Relaxed point defects in BaCu8P4 (I4/m)

Each is one defect in a periodic cell, named by the atoms that it adds and removes. Nearby atoms may have rearranged, and its site needn't be the most stable one. Unless it was free, the lattice is the bulk crystal's, which may come from another functional.

One interstitial H atom (Ba3Cu24HP12), relaxed in r2SCAN with the lattice free:
40
Lattice="-5.0791 5.072 -5.7863 5.1043 5.0971 -5.7864 5.0791 -5.072 -5.7864" pbc="T T T"
Ba 5.078 5.005 -13.479
Cu 3.495 2.294 -11.712
Cu 6.407 0.099 -11.57
P 5.853 2.333 -11.587
Cu 0.094 3.742 -11.596
P 2.347 4.253 -11.598
Cu 2.351 6.642 -11.589
Cu 5.207 -1.407 -9.651
P 7.426 -0.788 -9.651
P 2.649 0.693 -9.651
Cu 4.847 1.401 -9.651
Cu 7.313 1.577 -9.651
H 0.24 1.951 -9.651
P -0.991 2.742 -9.651
Cu 2.226 2.92 -9.651
Cu -1.277 5.008 -9.651
Cu 1.356 5.181 -9.651
Cu -1.585 7.438 -9.651
P 0.8 7.413 -9.651
P 4.304 -2.419 -7.719
Cu 6.696 -2.364 -7.726
Cu 3.675 -0.184 -7.748
Cu 6.407 0.099 -7.731
P 5.853 2.333 -7.714
Cu -2.337 3.376 -7.668
Cu 0.094 3.742 -7.705
P 2.347 4.253 -7.703
P -2.354 5.798 -7.714
Cu -0.11 6.403 -7.743
Cu 2.351 6.642 -7.712
Cu 3.495 2.294 -7.589
Cu 2.743 -1.696 -5.847
P 2.725 0.726 -5.801
Cu 4.97 1.331 -5.772
P -0.775 2.653 -5.796
Cu 1.617 2.708 -5.789
Cu -1.404 4.888 -5.767
Ba 5.078 5.005 -5.822
Ba 0.045 -0.02 -3.864
Cu -2.286 3.324 -3.864

One interstitial F atom (Ba5Cu40FP20), relaxed in r2SCAN with the lattice free:
66
Lattice="0 -10.1835 0 -5.0918 5.0918 9.6475 -20.3671 0 19.2951" pbc="T T T"
Cu -1.359 -5.217 1.913
Cu -1.622 -2.776 1.936
Cu -2.311 -6.733 3.842
P -2.33 -4.3 3.84
Cu -3.446 -2.33 3.842
Cu -3.709 0.111 3.864
Ba -5.08 -5.099 5.465
Cu -5.221 -8.813 5.773
Cu -4.939 -1.384 5.773
Cu -6.732 -7.841 7.712
P -7.888 -5.892 7.712
F -5.08 -5.099 7.712
Cu -7.823 -3.447 7.712
P -5.873 -2.291 7.712
Cu -6.44 -0.082 7.712
P -4.287 2.276 7.712
Cu -8.565 -7.412 9.627
P -9.362 -2.722 9.641
Cu -7.393 -1.613 9.627
P -7.457 0.803 9.641
Cu -8.794 -4.958 9.652
Cu -5.221 1.37 9.652
Ba -10.172 -0.007 11.521
Cu -10.054 -6.47 11.561
Cu -10.29 -3.728 11.561
Cu -7.849 -3.465 11.583
P -7.83 4.286 11.585
Cu -12.941 -8.557 13.489
Cu -11.542 -5.217 13.512
Cu -11.805 -2.776 13.489
P -9.373 -2.757 13.488
P -12.922 -0.806 13.488
P -10.97 2.743 13.488
P -14.453 -7.814 15.432
P -12.548 -4.289 15.432
P -16.074 -2.384 15.432
Cu -13.657 -2.32 15.446
Cu -13.886 0.134 15.42
Cu -12.485 3.478 15.446
P -17.547 -9.397 17.36
Ba -15.263 -5.099 17.36
Cu -17.613 -1.659 17.36
Cu -15.188 -1.367 17.36
Cu -15.339 1.353 17.36
Cu -20.214 -6.476 19.3
P -17.979 -5.909 19.288
Cu -18.042 -3.492 19.274
P -16.074 -2.384 19.288
Cu -16.641 -0.148 19.3
Cu -16.87 2.306 19.274
Ba -20.355 -0.007 19.608
P -21.154 -7.44 21.232
Cu -18.985 -4.981 21.208
P -19.557 -2.757 21.232
Cu -17.586 -1.641 21.231
P -17.605 0.792 21.232
Cu -18.722 2.762 21.231
Cu -20.473 -3.728 23.159
Ba -20.355 -0.007 23.199
Cu -20.237 3.714 23.159
Cu -21.733 -5.24 25.068
Cu -21.962 -2.786 25.093
P -23.07 -0.817 25.079
Cu -23.134 1.599 25.093
Cu -23.795 -2.356 27.008
Cu -24.087 0.068 27.008

One interstitial O atom (Ba5Cu40OP20), relaxed in r2SCAN with the lattice free:
66
Lattice="-10.1364 -0.0263 0 -5.055 5.109 9.6091 0.0529 20.4885 19.2183" pbc="T T T"
Cu -2.724 1.624 1.945
Cu -5.171 1.375 1.954
Cu -9.986 3.723 3.837
Cu -6.694 2.306 3.857
P -4.272 2.364 3.862
Cu -2.309 3.506 3.867
Cu -1.179 5.051 5.733
Ba -5.062 5.077 5.751
Cu -8.686 5.231 5.766
P -7.763 4.283 7.695
O -3.318 5.059 7.695
P -2.21 6.211 7.695
Cu -10.095 6.323 7.695
Cu -7.669 6.693 7.695
P -5.749 7.849 7.695
Cu -3.308 8.114 7.695
Cu -8.686 5.231 9.624
Cu -11.768 7.421 9.643
P -9.323 7.464 9.623
Cu -7.349 8.57 9.614
Cu -4.89 8.847 9.631
P -2.657 9.479 9.642
P -5.828 7.849 11.538
Cu -6.407 10.091 11.545
Ba -10.1 10.218 11.545
Cu -13.568 7.859 11.564
Cu -3.695 10.352 11.561
Cu -5.145 11.619 13.436
Cu -2.698 11.868 13.445
Cu -8.486 12.995 13.436
P -12.812 9.409 13.457
P -7.389 11.018 13.482
P -10.883 12.958 13.461
Cu -6.686 12.557 15.357
P -4.242 12.599 15.377
Cu -12.404 13.679 15.385
Cu -9.945 13.956 15.369
P -7.712 14.588 15.358
P -2.346 16.122 15.376
Cu -11.439 15.178 17.304
Ba -5.01 15.318 17.304
Cu -8.689 15.555 17.304
Cu -1.666 17.63 17.304
P -9.398 17.659 17.304
Cu -7.23 18.367 17.304
P -12.483 16.096 19.232
Cu -10.252 16.683 19.24
P -5.833 18.122 19.228
Cu -3.427 18.118 19.226
Ba -10.091 20.43 19.249
Cu -7.791 16.973 19.327
Cu -6.208 20.404 19.266
Cu -11.723 17.659 21.143
P -9.3 17.718 21.138
Cu -7.337 18.859 21.133
P -7.363 21.262 21.127
Cu -4.878 19.103 21.163
P -12.785 19.653 21.152
Cu -13.804 20.57 23.047
Cu -6.381 20.335 23.064
Ba -10.074 20.462 23.064
Cu -12.846 22.082 24.891
Cu -5.17 21.819 24.978
P -10.888 23.231 24.99
Cu -8.482 23.227 24.992
Cu -9.955 24.223 26.913

One interstitial N atom (Ba5Cu40NP20), relaxed in r2SCAN with the lattice free:
66
Lattice="-10.1402 -0.0198 0 -5.0601 5.1228 9.5824 0.0399 20.5309 19.1648" pbc="T T T"
Cu -5.2 1.375 1.935
Cu -2.753 1.628 1.906
Cu -6.72 2.328 3.825
P -4.294 2.374 3.834
Cu -10.016 3.726 3.819
Cu -2.333 3.511 3.857
Cu -1.242 5.038 5.719
Ba -5.074 5.097 5.727
Cu -8.752 5.243 5.749
P -7.794 4.307 7.659
N -3.31 5.039 7.659
P -2.269 6.258 7.659
Cu -10.172 6.365 7.659
Cu -7.742 6.747 7.659
P -5.798 7.877 7.659
Cu -3.343 8.15 7.659
Cu -8.752 5.243 9.57
Cu -11.746 7.468 9.609
P -9.343 7.497 9.579
Cu -7.387 8.625 9.573
Cu -4.926 8.874 9.587
P -2.687 9.5 9.6
Cu -13.605 7.891 11.511
P -5.863 7.879 11.492
Cu -6.443 10.125 11.519
Ba -10.136 10.254 11.515
Cu -3.722 10.383 11.512
P -12.856 9.443 13.415
P -7.432 11.05 13.447
Cu -5.18 11.641 13.383
Cu -2.733 11.894 13.413
P -10.923 13.002 13.409
Cu -8.525 13.034 13.39
Cu -6.666 12.61 15.293
P -4.263 12.639 15.322
Cu -12.447 13.748 15.328
Cu -9.986 13.997 15.314
P -7.747 14.622 15.302
P -2.372 16.168 15.315
Cu -11.461 15.236 17.242
Ba -5.056 15.397 17.242
Cu -8.739 15.586 17.242
P -9.446 17.677 17.242
Cu -1.698 17.685 17.242
P -5.865 18.144 19.146
P -12.512 16.148 19.169
Cu -10.284 16.721 19.189
Cu -7.832 17.03 19.209
Cu -3.461 18.158 19.159
Cu -6.283 20.426 19.182
Ba -10.115 20.485 19.174
Cu -7.373 18.899 21.045
P -7.412 21.316 21.036
Cu -11.76 17.717 21.076
P -9.335 17.762 21.068
Cu -4.916 19.134 21.082
P -12.836 19.708 21.068
Cu -6.423 20.391 22.964
Ba -10.116 20.52 22.969
Cu -13.843 20.629 22.971
Cu -5.204 21.863 24.877
Cu -12.893 22.153 24.857
P -10.925 23.267 24.92
Cu -8.521 23.281 24.907
Cu -12.455 23.804 26.824
Cu -10.004 24.279 26.824

One interstitial S atom (Ba5Cu40P20S), relaxed in r2SCAN with the lattice free:
66
Lattice="-10.2189 -0.022 0 -5.0984 5.1141 9.6594 0.0442 20.5002 19.3188" pbc="T T T"
Cu -2.736 1.567 1.936
Cu -5.209 1.285 1.969
Cu -6.771 2.276 3.834
P -4.295 2.313 3.845
Cu -2.305 3.408 3.847
Cu -10.08 3.692 3.835
Ba -5.149 4.848 5.659
Cu -1.359 4.951 5.725
Cu -8.815 5.236 5.761
P -7.866 4.354 7.723
P -12.424 5.601 7.723
Cu -10.491 6.695 7.723
Cu -8.092 6.753 7.723
S -4.6 6.877 7.723
Cu -2.627 8.049 7.723
P -6.335 8.093 7.723
Cu -8.815 5.236 9.685
P -9.414 7.475 9.708
Cu -7.466 8.633 9.736
Cu -5.011 8.973 9.696
P -2.72 9.411 9.678
Cu -11.742 7.469 9.888
Cu -13.73 7.833 11.541
P -5.896 7.835 11.557
Cu -6.472 10.091 11.618
Ba -10.179 10.237 11.593
Cu -3.713 10.336 11.613
P -12.944 9.383 13.512
P -7.47 11.001 13.519
Cu -5.187 11.535 13.478
Cu -2.714 11.817 13.511
P -10.995 12.949 13.549
Cu -8.609 12.969 13.565
Cu -6.621 12.605 15.218
P -4.293 12.611 15.398
Cu -12.565 13.747 15.37
Cu -10.109 14.087 15.41
P -7.818 14.525 15.428
P -2.332 16.197 15.426
Cu -11.403 15.411 17.383
Cu -8.78 15.445 17.383
Ba -5.006 15.403 17.383
P -9.394 17.675 17.383
Cu -1.611 17.793 17.383
P -12.551 16.175 19.339
Cu -10.289 16.732 19.328
P -5.846 18.078 19.324
Cu -3.467 18.157 19.301
Cu -7.785 16.897 19.369
Ba -10.225 20.213 19.447
Cu -6.435 20.315 19.381
P -7.448 21.251 21.246
Cu -11.848 17.64 21.272
P -9.372 17.678 21.261
Cu -7.381 18.773 21.259
Cu -4.937 19.078 21.271
P -12.922 19.633 21.254
Cu -6.45 20.341 23.148
Ba -10.157 20.487 23.172
Cu -13.91 20.564 23.152
Cu -5.169 21.868 25.097
Cu -12.883 22.011 25.055
P -10.944 23.192 25.101
Cu -8.566 23.271 25.124
Cu -12.408 23.669 27.042
Cu -10.088 24.378 27.042

One interstitial He atom (Ba5Cu40HeP20), relaxed in r2SCAN with the lattice free:
66
Lattice="0.043 -10.1625 0.0003 5.0663 5.0595 9.6179 -0.0857 20.3245 19.2353" pbc="T T T"
P 0.799 -2.716 1.935
Cu 0.141 3.724 3.85
Ba 0.015 0.007 3.852
Cu 1.38 -4.94 5.78
P 0.791 -2.707 5.78
Cu 2.75 -1.582 5.78
P 2.743 0.814 5.78
Cu 1.606 2.761 5.78
Cu 2.299 -3.405 7.728
Cu 3.738 -0.092 7.704
Ba 0.015 0.007 7.708
Cu 3.477 2.357 7.69
Cu 0.142 3.724 7.71
P 2.351 4.316 7.714
Cu 2.772 -1.614 9.627
P 2.721 0.785 9.631
Cu 4.957 1.35 9.635
Cu 1.632 2.757 9.637
Cu 1.345 5.206 9.629
P 0.756 7.446 9.625
Cu 3.733 -0.141 11.542
Cu 0.124 3.729 11.543
P 2.364 4.281 11.547
Cu 2.316 6.667 11.518
P 4.288 7.776 11.538
Cu 3.447 2.302 11.557
Ba -0.011 10.146 11.57
P 0.778 7.415 13.446
Cu 2.805 8.438 13.379
Cu 4.933 1.356 13.47
Cu 1.619 2.739 13.475
Cu 1.345 5.185 13.464
P 2.667 10.912 13.472
P 2.347 4.253 15.398
Cu 2.379 6.585 15.398
P 4.268 7.802 15.398
He 1.487 9.062 15.397
Cu 3.766 10.052 15.397
Cu 3.4 12.461 15.398
Cu 0.053 13.92 15.398
P 0.778 7.414 17.349
P 2.667 10.911 17.323
Cu 4.89 11.519 17.326
Cu 1.577 12.902 17.321
Cu 1.301 15.347 17.331
Cu 2.807 8.435 17.416
Ba -0.011 10.145 19.226
Cu 3.403 12.464 19.239
P 2.321 14.443 19.248
P 4.288 7.776 19.258
Cu 3.691 10.021 19.253
Cu 0.081 13.891 19.252
Cu 2.273 16.829 19.277
P 2.679 10.947 21.165
Cu 4.914 11.512 21.16
Cu 1.589 12.919 21.158
Cu 1.301 15.368 21.166
Cu 2.687 18.711 21.168
Cu 3.434 12.518 23.105
P 2.308 14.478 23.081
Cu 2.214 16.919 23.066
P 4.213 17.998 23.074
Cu 3.652 20.232 23.091
Cu 4.952 11.549 25.015
Ba 4.693 15.515 25.015
P 4.213 17.998 26.957

One interstitial Cl atom (Ba5ClCu40P20), relaxed in r2SCAN with the lattice free:
66
Lattice="0.0154 -10.2068 0 5.1379 5.0958 9.669 -0.0307 20.4137 19.338" pbc="T T T"
P 0.786 -2.752 1.931
Ba 0.024 0.017 3.846
Cu 0.098 3.688 3.814
P 0.805 -2.739 5.749
Cu 1.374 -4.967 5.776
Cu 2.717 -1.555 5.794
P 2.766 0.837 5.764
Cu 1.627 2.794 5.755
Cu 2.171 -3.437 7.731
P 4.048 -2.21 7.731
Cu 3.768 0.012 7.731
Ba 0.187 0.113 7.731
Cu 3.431 2.386 7.731
Cu 0.129 3.711 7.731
P 2.335 4.356 7.731
Cu 2.717 -1.555 9.668
P 2.766 0.837 9.698
Cu 5.027 1.373 9.663
Cu 1.627 2.794 9.707
Cu 1.358 5.24 9.686
P 0.79 7.467 9.713
Ba 4.921 4.895 9.786
Cu 3.742 -0.154 11.61
Cu 3.443 2.289 11.639
Cu 0.098 3.688 11.648
P 2.33 4.276 11.615
Cu 2.344 6.695 11.602
P 4.304 7.809 11.556
Ba 0.008 10.224 11.616
Cu 5.025 1.307 13.48
Cu 1.313 5.211 13.497
P 0.77 7.455 13.531
Cu 2.77 8.516 13.495
P 2.714 10.981 13.53
Cu 1.559 2.723 13.624
Cu 3.631 2.425 15.197
Cu 3.786 10.015 15.317
P 2.306 4.27 15.426
Cu 2.39 6.615 15.373
P 4.363 7.756 15.428
Cu 0.015 13.976 15.493
P 0.745 7.453 17.4
Cu 2.899 8.135 17.4
P 3.125 10.432 17.4
Cl 1.172 11.607 17.4
Cu 4.823 11.869 17.4
Cu 2.792 13.462 17.4
Cu 1.254 15.4 17.4
Cu 0.015 13.976 19.307
P 4.363 7.756 19.372
P 2.291 14.477 19.374
Cu 2.375 16.822 19.427
Cu 3.786 10.015 19.483
Cu 3.616 12.632 19.603
Cu 1.543 12.93 21.176
P 2.714 10.981 21.27
Cu 5.01 11.514 21.32
Cu 1.298 15.418 21.303
Cu 2.754 18.723 21.305
Cu 3.427 12.496 23.161
P 2.314 14.483 23.185
Cu 2.328 16.902 23.198
P 4.288 18.016 23.244
Cu 3.712 20.26 23.19
Ba 4.906 15.102 25.014
Cu 5.012 11.58 25.137

One interstitial C atom (Ba5CCu40P20), relaxed in r2SCAN with the lattice free:
66
Lattice="0.1129 -10.0788 0 5.0474 4.9827 9.6417 -0.2259 20.1575 19.2833" pbc="T T T"
P 0.817 -2.684 1.927
Cu 0.101 3.69 3.834
Ba 0.057 -0.002 3.853
Cu 1.406 -4.925 5.794
P 0.759 -2.719 5.816
Cu 2.751 -1.615 5.808
P 2.785 0.777 5.808
Cu 1.61 2.704 5.766
Cu 2.306 -3.408 7.718
Cu 3.808 -0.134 7.718
Ba 0.045 -0.048 7.718
Cu 3.425 2.296 7.718
Cu 0.136 3.668 7.718
P 2.338 4.27 7.718
Cu 2.751 -1.615 9.629
P 2.785 0.777 9.629
Cu 5.024 1.407 9.603
Cu 1.293 5.153 9.643
P 0.646 7.36 9.621
Cu 1.61 2.704 9.671
Ba 4.889 5.099 9.728
Cu 3.723 -0.138 11.587
Cu 3.44 2.297 11.573
Cu 0.101 3.69 11.603
P 2.319 4.253 11.581
Cu 2.235 6.643 11.597
P 4.205 7.732 11.557
Ba -0.056 10.077 11.584
Cu 4.951 1.308 13.473
Cu 1.543 2.689 13.535
Cu 1.236 5.126 13.48
P 0.704 7.394 13.51
Cu 2.683 8.462 13.527
P 2.582 10.835 13.521
Cu 2.383 6.478 15.204
Cu 3.344 12.361 15.342
P 2.296 4.194 15.443
P 4.279 7.669 15.401
Cu 3.677 9.915 15.417
Cu -0.057 13.829 15.463
Cu 2.974 7.625 17.36
P 0.67 7.675 17.36
C 1.482 9.199 17.36
P 2.422 10.642 17.36
Cu 4.742 11.255 17.36
Cu 1.497 12.754 17.36
Cu 1.345 15.394 17.36
P 4.279 7.669 19.32
Cu 3.677 9.915 19.303
Cu -0.057 13.829 19.257
P 2.183 14.273 19.277
Cu 3.344 12.361 19.378
Cu 2.27 16.556 19.516
P 2.582 10.835 21.2
Cu 4.838 11.386 21.247
Cu 1.43 12.767 21.186
Cu 1.123 15.205 21.24
Cu 2.57 18.541 21.193
Cu 3.327 12.376 23.148
P 2.206 14.332 23.139
Cu 2.122 16.722 23.123
Cu 3.497 20.02 23.133
P 4.092 17.81 23.164
Ba 4.776 15.178 24.992
Cu 4.911 11.485 25.117
P 4.101 17.78 27.002

One interstitial B atom (BBa5Cu40P20), relaxed in r2SCAN with the lattice free:
66
Lattice="-10.1048 -0.1229 0 -4.9908 5.0439 9.6336 0.2461 20.4215 19.2671" pbc="T T T"
Cu -5.125 1.226 1.897
Cu -2.675 1.541 1.971
Cu -6.5 2.38 3.595
Cu -2.227 3.426 3.798
P -4.215 2.296 3.85
Cu -9.757 3.4 4.033
Cu -7.592 3.057 5.775
Cu -1.23 4.862 5.775
Ba -4.902 5.119 5.775
Cu -8.638 5.22 5.775
P -2.261 5.806 7.686
Cu -10.144 6.28 7.697
P -5.773 7.84 7.701
Cu -3.379 7.787 7.695
P -7.642 4.322 7.769
Cu -7.714 6.684 7.76
Ba -4.963 5.1 9.643
Cu -11.649 7.25 9.642
P -9.255 7.361 9.629
Cu -7.3 8.497 9.628
P -2.634 9.354 9.601
Cu -8.681 5.145 9.671
Cu -4.852 8.763 9.666
Cu -6.285 9.964 11.548
Ba -9.954 10.144 11.541
Cu -3.567 10.311 11.512
Cu -13.462 7.715 11.557
P -5.721 7.732 11.606
P -12.633 9.366 13.415
Cu -2.6 11.851 13.424
P -7.252 10.85 13.497
Cu -5.031 11.447 13.487
Cu -8.37 12.831 13.488
P -10.764 12.884 13.483
Cu -6.571 12.372 15.409
P -4.172 12.554 15.409
Cu -12.262 13.446 15.409
Cu -9.859 13.877 15.409
P -7.623 14.379 15.409
P -2.491 16.076 15.409
Cu -11.426 15.117 17.275
Cu -8.659 15.291 17.318
P -9.083 17.551 17.333
Ba -5.01 15.058 17.397
Cu -1.264 17.758 17.588
Cu -7.543 16.796 19.212
P -5.598 17.942 19.211
P -12.266 15.947 19.278
Cu -9.993 16.48 19.286
Cu -3.234 18.049 19.26
Cu -6.162 20.175 19.269
Cu -11.526 17.461 21.176
P -9.132 17.571 21.188
Cu -7.177 18.708 21.189
Cu -4.729 18.974 21.151
P -12.616 19.442 21.216
P -7.152 21.114 21.173
Ba -10.001 20.102 23.053
Cu -13.65 20.335 23.133
Cu -6.312 20.284 23.175
Cu -12.747 21.836 25.042
Cu -5.172 21.896 25.042
B -8.982 22.277 25.042
P -10.738 22.832 25.042
Cu -9.511 23.821 26.784
Cu -12.086 23.725 27.019
